Relaxed structures: Im-3m K(110) on Fm-3m CaF2(110)

2 cells of K(110) on 2 of CaF2(110), with [001] along [001]; the film is strained by +2.3% and +2.3% in the plane and −1.6% along its normal. The learned potential PET-MAD placed the film on the substrate, for up to three pairs of terminations. DFT then relaxed up to 6 Å on each side of the interface, with the rest of the substrate held and the rest of the film rigid, and the same atoms of each slab alone.

The interface (Ca20F40K8), relaxed in r2SCAN+rVV10:
68
Lattice="0 5.4269 0 -7.6747 0 0 0 0 44.8" pbc="T T F"
F -7.672 1.426 7.081
F -3.835 1.426 7.081
F -7.671 4 7.089
F -3.834 4 7.089
Ca -5.753 2.713 7.269
Ca -1.916 2.713 7.269
Ca -7.673 0 8.94
Ca -3.836 0 8.94
F -5.754 1.349 9.043
F -1.917 1.349 9.043
F -5.754 4.078 9.045
F -1.916 4.078 9.045
F -7.673 1.355 10.927
F -3.836 1.355 10.927
F -7.674 4.071 10.928
F -3.836 4.071 10.928
Ca -5.755 2.713 10.963
Ca -1.918 2.713 10.963
Ca -3.837 0 12.857
Ca 0 0 12.857
F -5.756 1.357 12.857
F -1.919 1.357 12.857
F -5.756 4.07 12.857
F -1.919 4.07 12.857
F -3.837 1.357 14.775
F 0 1.357 14.775
Ca -5.756 2.713 14.775
Ca -1.919 2.713 14.775
F -3.837 4.07 14.775
F 0 4.07 14.775
Ca -3.837 0 16.694
Ca 0 0 16.694
F -5.756 1.357 16.694
F -1.919 1.357 16.694
F -5.756 4.07 16.694
F -1.919 4.07 16.694
F -3.837 1.357 18.613
F 0 1.357 18.613
Ca -5.756 2.713 18.613
Ca -1.919 2.713 18.613
F -3.837 4.07 18.613
F 0 4.07 18.613
Ca -3.839 0 20.511
Ca -0.001 0 20.511
F -5.758 1.356 20.535
F -1.92 1.357 20.535
F -5.757 4.071 20.534
F -1.92 4.07 20.536
F -3.839 1.36 22.43
F -0.004 1.361 22.431
F -3.841 4.066 22.431
F -0.002 4.066 22.43
Ca -5.759 2.714 22.48
Ca -1.921 2.712 22.481
Ca -0.004 0.001 24.261
Ca -3.842 5.426 24.261
F -5.758 1.321 24.363
F -1.924 1.331 24.373
F -5.761 4.093 24.373
F -1.921 4.108 24.362
K -5.779 2.641 26.632
K -1.941 2.786 26.632
K -0.629 1.092 30.276
K -4.466 4.327 30.275
K -4.608 1.351 34.061
K -0.77 4.064 34.061
K -0.769 1.349 37.743
K -4.606 4.063 37.743

The strained slab of Im-3m K(110) alone (K8), relaxed in r2SCAN+rVV10:
8
Lattice="0 5.4269 0 -7.6747 0 0 0 0 25.6" pbc="T T F"
K -4.441 1.344 7.3
K -0.61 4.057 7.289
K -0.858 1.345 10.98
K -4.691 4.058 10.989
K -4.647 1.343 14.628
K -0.809 4.057 14.628
K -0.808 1.342 18.311
K -4.646 4.056 18.311
